Relaxed structures: Imma BaAg2(011) on I-42d AgAlSe2(101)

5 cells of BaAg2(011) on 4 of AgAlSe2(101), with [01-1] along [010]; the film is strained by +3.4% and +0.3% in the plane and −1.4% along its normal. The learned potential PET-MAD placed the film on the substrate, for up to three pairs of terminations. DFT then relaxed up to 6 Å on each side of the interface, with the rest of the substrate held and the rest of the film rigid, and the same atoms of each slab alone.

The interface (72 Ag, 32 Al, 20 Ba and 64 Se atoms), relaxed in r2SCAN+rVV10:
188
Lattice="11.9522 0 0 5.9761 12.4091 0 0 0 44.8" pbc="T T F"
Se 1.581 0.528 7.113
Se 7.557 0.528 7.113
Se 4.569 6.733 7.113
Se 10.545 6.733 7.113
Se 7.633 4.367 7.936
Se 13.609 4.367 7.936
Se 10.621 10.572 7.936
Se 16.597 10.572 7.936
Al 2.615 2.254 8.221
Al 8.591 2.254 8.221
Al 5.603 8.458 8.221
Al 11.579 8.458 8.221
Al 3.016 6.144 8.773
Al 8.992 6.144 8.773
Al 6.004 12.348 8.773
Al 11.98 12.348 8.773
Se 4.627 1.885 9.36
Se 10.603 1.885 9.36
Se 7.615 8.09 9.36
Se 13.591 8.09 9.36
Ag 6.149 3.979 10.065
Ag 12.125 3.979 10.065
Ag 9.137 10.183 10.065
Ag 15.113 10.183 10.065
Se 4.255 5.691 10.792
Se 10.232 5.691 10.792
Se 7.243 11.896 10.792
Se 13.219 11.896 10.792
Ag 3 1.404 11.379
Ag 8.976 1.404 11.379
Ag 5.988 7.609 11.379
Ag 11.964 7.609 11.379
Se 7.47 3.408 12.282
Se 13.446 3.408 12.282
Se 10.458 9.613 12.282
Se 16.434 9.613 12.282
Al 2.988 5.214 12.746
Al 8.964 5.214 12.746
Al 5.976 11.418 12.746
Al 11.952 11.418 12.746
Se 4.7 0.92 13.401
Se 10.676 0.92 13.401
Se 7.688 7.125 13.401
Se 13.664 7.125 13.401
Al 5.976 2.831 14.055
Al 11.952 2.831 14.055
Al 8.964 9.036 14.055
Al 14.94 9.036 14.055
Se 4.482 4.637 14.519
Se 10.458 4.637 14.519
Se 7.47 10.842 14.519
Se 13.446 10.842 14.519
Ag 2.988 0.448 15.365
Ag 8.964 0.448 15.365
Ag 5.976 6.653 15.365
Ag 11.952 6.653 15.365
Se 1.276 2.359 16.019
Se 7.252 2.359 16.019
Se 4.264 8.564 16.019
Se 10.24 8.564 16.019
Ag 2.988 4.27 16.674
Ag 8.964 4.27 16.674
Ag 5.976 10.475 16.674
Ag 11.952 10.475 16.674
Se 4.482 0.082 17.52
Se 10.458 0.082 17.52
Se 7.47 6.286 17.52
Se 13.446 6.286 17.52
Al 5.976 1.887 17.983
Al 11.952 1.887 17.983
Al 8.964 8.092 17.983
Al 14.94 8.092 17.983
Se 4.7 3.798 18.638
Se 10.676 3.798 18.638
Se 7.688 10.003 18.638
Se 13.664 10.003 18.638
Al 5.976 5.709 19.293
Al 11.952 5.709 19.293
Al 8.964 11.914 19.293
Al 14.94 11.914 19.293
Se 1.494 1.311 19.756
Se 7.47 1.311 19.756
Se 4.482 7.515 19.756
Se 10.458 7.515 19.756
Ag 2.988 3.326 20.602
Ag 8.964 3.326 20.602
Ag 5.976 9.531 20.602
Ag 11.952 9.531 20.602
Se 7.252 5.237 21.257
Se 13.228 5.237 21.257
Se 10.24 11.442 21.257
Se 16.216 11.442 21.257
Ag 14.934 7.124 21.89
Ag 8.919 7.168 21.869
Ag 6.131 0.808 22.047
Ag 12.069 0.859 22.001
Se 4.528 2.87 22.666
Se 10.504 2.921 22.719
Se 7.462 9.16 22.721
Se 13.469 9.177 22.655
Al 6.016 4.668 23.23
Al 11.982 4.726 23.227
Al 15.007 10.884 23.211
Al 8.91 10.986 23.217
Se 10.783 6.74 23.691
Se 4.73 6.604 23.768
Se 1.657 0.424 24.114
Se 7.852 0.389 24.052
Al 3.062 2.38 24.493
Al 6.049 8.456 24.521
Al 12.032 8.633 24.46
Al 9.124 2.397 24.597
Se 7.494 4.108 25.039
Se 10.359 10.287 25.005
Se 16.485 10.282 24.971
Ag 5.525 0.197 25.145
Se 13.461 4.18 25.053
Ag 9.197 6.168 25.689
Ag 14.888 6.428 25.667
Se 4.364 2.082 26.448
Se 13.339 8.507 26.4
Ag 6.08 12.123 26.404
Se 7.182 7.736 26.467
Se 10.205 1.892 26.637
Ag 11.139 4.425 26.679
Ag 4.609 4.785 27.165
Ag 11.118 7.042 27.467
Ag 5.466 9.632 27.577
Ba 14.445 11.636 27.694
Ba 8.769 10.022 27.923
Ba 1.703 2.233 28.199
Ba 8.091 4.487 28.366
Ag 5.525 6.994 28.717
Ba 14.171 6.852 28.876
Ag 5.66 2.027 28.983
Ag 11.752 9.277 29.145
Ag 5.875 11.86 29.185
Ag 11.624 4.723 29.359
Ag 10.509 2.008 29.763
Ag 10.941 11.889 29.774
Ag 4.634 4.516 29.875
Ag 10.205 7.033 30.011
Ag 16.416 9.406 30.02
Ag 7.813 1.935 30.762
Ag 7.557 7.054 30.81
Ag 8.127 11.994 30.822
Ag 13.91 4.377 31.022
Ag 13.819 9.503 30.997
Ag 12.686 1.923 31.777
Ag 6.73 9.593 31.816
Ag 6.748 4.46 31.859
Ag 12.601 6.9 31.884
Ba 4.373 1.975 32.041
Ag 12.764 11.946 31.963
Ba 4.355 6.936 32.134
Ba 10.264 9.472 32.078
Ba 16.217 12.02 32.109
Ba 10.218 4.368 32.187
Ba 7.739 1.997 34.374
Ba 13.715 4.479 34.374
Ba 7.739 6.961 34.374
Ba 13.715 9.443 34.374
Ba 7.739 11.925 34.374
Ag 11.287 1.992 34.481
Ag 5.311 4.474 34.481
Ag 11.287 6.956 34.481
Ag 5.311 9.438 34.481
Ag 11.287 11.919 34.481
Ag 4.235 1.99 35.467
Ag 10.211 4.472 35.467
Ag 4.235 6.954 35.467
Ag 10.211 9.436 35.467
Ag 16.188 11.918 35.467
Ag 1.656 1.992 36.755
Ag 7.632 4.474 36.755
Ag 13.608 6.956 36.755
Ag 7.632 9.438 36.755
Ag 13.608 11.92 36.755
Ag 6.468 1.993 37.337
Ag 12.444 4.475 37.337
Ag 6.468 6.957 37.337
Ag 12.444 9.439 37.337
Ag 6.468 11.921 37.337
Ba 10.088 1.994 37.761
Ba 4.112 4.476 37.761
Ba 10.088 6.958 37.761
Ba 16.065 9.44 37.761
Ba 10.088 11.921 37.761

The strained slab of Imma BaAg2(011) alone (40 Ag and 20 Ba atoms), relaxed in r2SCAN+rVV10:
60
Lattice="11.9522 0 0 5.9761 12.4091 0 0 0 22.4" pbc="T T F"
Ba 1.993 1.996 6.664
Ba 7.971 4.474 6.657
Ba 13.947 6.963 6.662
Ba 7.974 9.438 6.662
Ba 13.943 11.926 6.662
Ag 5.61 1.999 7.085
Ag 11.586 4.477 7.068
Ag 5.617 6.961 7.083
Ag 11.586 9.444 7.077
Ag 17.564 11.923 7.072
Ag 10.431 1.996 7.663
Ag 4.452 4.481 7.665
Ag 10.431 6.96 7.662
Ag 16.406 9.443 7.661
Ag 10.426 11.926 7.665
Ag 7.852 2 8.945
Ag 13.821 4.483 8.944
Ag 7.853 6.961 8.942
Ag 13.829 9.45 8.945
Ag 7.847 11.927 8.947
Ag 12.761 1.997 9.954
Ag 6.786 4.48 9.952
Ba 10.344 4.477 10.043
Ag 12.762 6.965 9.958
Ag 6.79 9.439 9.952
Ba 10.338 9.438 10.047
Ag 12.763 11.928 9.951
Ba 16.319 11.916 10.043
Ba 4.358 1.996 10.051
Ba 4.353 6.955 10.05
Ba 7.723 1.998 12.356
Ba 13.699 4.48 12.356
Ba 7.723 6.961 12.356
Ba 13.7 9.443 12.356
Ba 7.723 11.925 12.356
Ag 11.271 1.993 12.463
Ag 5.295 4.474 12.463
Ag 11.271 6.956 12.463
Ag 5.295 9.438 12.463
Ag 11.271 11.92 12.463
Ag 4.22 1.991 13.449
Ag 10.196 4.473 13.449
Ag 4.22 6.955 13.449
Ag 10.196 9.436 13.449
Ag 16.172 11.918 13.449
Ag 1.641 1.993 14.736
Ag 7.617 4.475 14.736
Ag 13.593 6.956 14.736
Ag 7.617 9.438 14.736
Ag 13.593 11.92 14.736
Ag 6.453 1.994 15.319
Ag 12.429 4.476 15.319
Ag 6.453 6.957 15.319
Ag 12.429 9.439 15.319
Ag 6.453 11.921 15.319
Ba 10.073 1.995 15.743
Ba 4.097 4.477 15.743
Ba 10.073 6.958 15.743
Ba 16.049 9.44 15.743
Ba 10.073 11.922 15.743

The interface (72 Ag, 32 Al, 20 Ba and 64 Se atoms), relaxed in r2SCAN+rVV10:
188
Lattice="11.9522 0 0 5.9761 12.4091 0 0 0 44.8" pbc="T T F"
Se 3.868 2.917 7.124
Se 9.844 2.917 7.124
Se 6.856 9.122 7.124
Se 12.832 9.122 7.124
Ag 5.735 1.438 7.72
Ag 11.711 1.438 7.72
Ag 8.723 7.642 7.72
Ag 14.699 7.642 7.72
Ag 5.642 4.197 8.497
Ag 11.618 4.197 8.497
Ag 8.63 10.402 8.497
Ag 14.606 10.402 8.497
Se 1.631 0.427 8.985
Se 7.607 0.427 8.985
Se 4.619 6.631 8.985
Se 10.595 6.631 8.985
Al 3.069 2.38 9.268
Al 9.045 2.38 9.268
Al 6.057 8.584 9.268
Al 12.033 8.584 9.268
Se 7.713 4.245 10.047
Se 13.689 4.245 10.047
Se 10.701 10.45 10.047
Se 16.677 10.45 10.047
Al 2.989 6.187 10.692
Al 8.965 6.187 10.692
Al 5.977 12.392 10.692
Al 11.953 12.392 10.692
Se 4.474 1.778 11.147
Se 10.451 1.778 11.147
Se 7.463 7.982 11.147
Se 13.439 7.982 11.147
Ag 5.976 3.775 11.992
Ag 11.952 3.775 11.992
Ag 8.964 9.979 11.992
Ag 14.94 9.979 11.992
Se 4.264 5.686 12.647
Se 10.24 5.686 12.647
Se 7.252 11.89 12.647
Se 13.228 11.89 12.647
Ag 2.988 1.392 13.302
Ag 8.964 1.392 13.302
Ag 5.976 7.597 13.302
Ag 11.952 7.597 13.302
Se 7.47 3.408 14.148
Se 13.446 3.408 14.148
Se 10.458 9.613 14.148
Se 16.434 9.613 14.148
Al 2.988 5.214 14.611
Al 8.964 5.214 14.611
Al 5.976 11.418 14.611
Al 11.952 11.418 14.611
Se 4.7 0.92 15.266
Se 10.676 0.92 15.266
Se 7.688 7.125 15.266
Se 13.664 7.125 15.266
Al 5.976 2.831 15.921
Al 11.952 2.831 15.921
Al 8.964 9.036 15.921
Al 14.94 9.036 15.921
Se 4.482 4.637 16.384
Se 10.458 4.637 16.384
Se 7.47 10.842 16.384
Se 13.446 10.842 16.384
Ag 2.988 0.448 17.23
Ag 8.964 0.448 17.23
Ag 5.976 6.653 17.23
Ag 11.952 6.653 17.23
Se 1.276 2.359 17.885
Se 7.252 2.359 17.885
Se 4.264 8.564 17.885
Se 10.24 8.564 17.885
Ag 2.988 4.27 18.539
Ag 8.964 4.27 18.539
Ag 5.976 10.475 18.539
Ag 11.952 10.475 18.539
Se 4.482 0.082 19.385
Se 10.458 0.082 19.385
Se 7.47 6.286 19.385
Se 13.446 6.286 19.385
Al 5.976 1.887 19.849
Al 11.952 1.887 19.849
Al 8.964 8.092 19.849
Al 14.94 8.092 19.849
Se 4.7 3.798 20.503
Se 10.676 3.798 20.503
Se 7.688 10.003 20.503
Se 13.664 10.003 20.503
Al 5.976 5.709 21.158
Al 11.952 5.709 21.158
Al 8.964 11.914 21.158
Al 14.94 11.914 21.158
Se 1.494 1.311 21.622
Se 7.47 1.311 21.622
Se 4.482 7.515 21.622
Se 10.458 7.515 21.622
Ag 5.838 9.605 22.325
Ag 3.005 3.31 22.52
Ag 9.083 3.242 22.586
Ag 11.978 9.524 22.576
Se 7.381 5.262 23.066
Se 13.243 5.281 23.069
Se 16.216 11.504 23.121
Se 10.293 11.597 23.114
Ag 11.945 1.057 23.783
Ag 6.189 1.006 23.936
Ag 15.134 7.005 23.902
Ag 9.002 7.313 23.888
Se 7.464 9.386 24.395
Se 4.479 2.878 24.648
Se 13.461 8.932 24.749
Se 10.519 3.01 24.831
Al 6.063 4.649 24.974
Al 11.969 4.9 25.041
Al 11.025 8.821 24.989
Al 14.95 10.825 25.03
Al 8.846 11.251 25.012
Se 7.876 0.348 25.813
Se 5.006 6.627 25.763
Se 1.608 0.666 25.87
Se 10.579 6.651 26.003
Al 6.417 8.569 26.415
Se 13.832 4.774 26.537
Al 3.075 2.608 26.689
Se 16.257 9.876 26.746
Se 10.384 10.457 26.664
Al 9.27 2.167 26.831
Se 7.406 3.831 26.778
Ba 6.044 1.099 28.293
Ba 12.435 8.522 28.272
Ag 8.212 8.621 28.481
Ba 6.293 11.418 28.536
Ba 11.958 3.702 28.739
Ba 6.092 6.031 28.712
Ag 2.721 1.248 28.962
Ag 14.604 11.148 29.105
Ag 14.565 6.103 29.202
Ag 8.578 3.786 29.296
Ag 9.72 1.274 29.432
Ag 3.751 3.651 29.737
Ag 9.656 6.356 29.689
Ag 9.661 11.059 29.673
Ag 15.734 8.617 29.76
Ag 6.473 8.697 30.848
Ag 12.35 11.093 30.802
Ag 12.406 1.25 30.944
Ag 12.292 6.235 30.936
Ag 6.334 3.601 30.99
Ag 7.583 1.17 31.701
Ag 13.53 8.674 31.792
Ag 13.544 3.742 31.856
Ag 7.54 6.138 31.863
Ag 7.539 11.156 31.868
Ba 3.949 1.167 32.038
Ba 9.91 8.677 31.977
Ba 9.943 3.675 32.141
Ba 3.971 6.211 32.106
Ba 15.915 11.178 32.059
Ba 12.493 1.208 34.349
Ba 6.517 3.69 34.349
Ba 12.493 6.172 34.349
Ba 6.517 8.654 34.349
Ba 12.493 11.136 34.349
Ag 8.945 1.213 34.456
Ag 2.969 3.695 34.456
Ag 8.945 6.177 34.456
Ag 14.921 8.659 34.456
Ag 8.945 11.141 34.456
Ag 4.044 1.215 35.442
Ag 10.02 3.697 35.442
Ag 4.044 6.179 35.442
Ag 10.02 8.661 35.442
Ag 15.996 11.143 35.442
Ag 6.623 1.213 36.73
Ag 12.6 3.695 36.73
Ag 6.623 6.177 36.73
Ag 12.6 8.659 36.73
Ag 6.623 11.14 36.73
Ag 1.811 1.212 37.312
Ag 7.787 3.694 37.312
Ag 13.763 6.176 37.312
Ag 7.787 8.658 37.312
Ag 13.763 11.139 37.312
Ba 10.143 1.211 37.736
Ba 4.167 3.693 37.736
Ba 10.143 6.175 37.736
Ba 16.119 8.657 37.736
Ba 10.143 11.139 37.736
